Crystal record: CuCdAlO3 (Cm)

This crystal was modelled from CuCdAlS3 (Cm; itself a constructed crystal) by replacing S by O.

How was it computed?
VASP relaxed the cell in r2SCAN, with PBE PAW potentials (O, Al, Cu, Cd), a 520 eV cutoff, Gaussian smearing of 0.1 eV. That geometry also served for RPA@r2SCAN (VASP). A copy was also relaxed with PBEsol (VASP) and the machine-learned potential SevenNet-l3i5.

Computing times, on virtual CPUs of a shared Intel Xeon server
Method | k-points | One run
r2SCAN (VASP) | 11×9×11 | 3.6 min on 6 CPUs
PBEsol (VASP) | 11×9×11 | 4.4 min on 1 CPU
revTPSS (VASP) | 11×9×11 | 6.4 min on 4 CPUs
RPA@r2SCAN (VASP) | n/a | 1.8 h on 16 CPUs
SevenNet-l3i5 | n/a | under 1 s on 1 CPU
One run is the wall time to compute the 6-atom cell from scratch, at fixed geometry with those k-points, plus any analysis of its bands, orbitals and charges, which differs between methods. The RPA's time for a cell covers about twenty starts of its program, on the primitive cell and several k-meshes, which count as one run.

A machine-learned potential finds that this structure, once disturbed, distorts and gains at least 21 meV per atom. The RPA's numerical error is about 5 meV per atom in a crystal with a clear gap and 15 in one without, or at times three times that, so it doesn't resolve smaller differences. The density of states is a broadened average over interpolated bands, and can be 20% or more from the value at the Fermi level itself.

What does the calculation predict?
Method | Formation energy (eV/atom) | Volume per atom (Å³) | Density of states at E_F (states/eV per atom)
r2SCAN | −1.783 | 12.40 | 0.29
PBEsol | −1.608 | 12.29 | 0.27
RPA@r2SCAN | −1.786 | n/a | n/a
SevenNet-l3i5 | −1.560 | 13.25 | n/a

It has no band gap in r2SCAN, and the states at the Fermi level are mainly Cu d.

What is known of its stability?
At 0 K, SevenNet-l3i5 finds it unstable against strain.

Where are the atoms?
data_CuCdAlO3
_symmetry_space_group_name_H-M 'Cm'
_symmetry_Int_Tables_number 8
_cell_length_a 10.835
_cell_length_b 3.119
_cell_length_c 4.74
_cell_angle_alpha 90
_cell_angle_beta 111.79
_cell_angle_gamma 90
loop_
_atom_site_label
_atom_site_fract_x
_atom_site_fract_y
_atom_site_fract_z
Al1 0.6614 0 0.6469
O1 0.1543 0 0.8333
O2 0.5366 0 0.2857
O3 0.8173 0 0.604
Cu1 0.969 0 0.9864
Cd1 0.3311 0 0.2836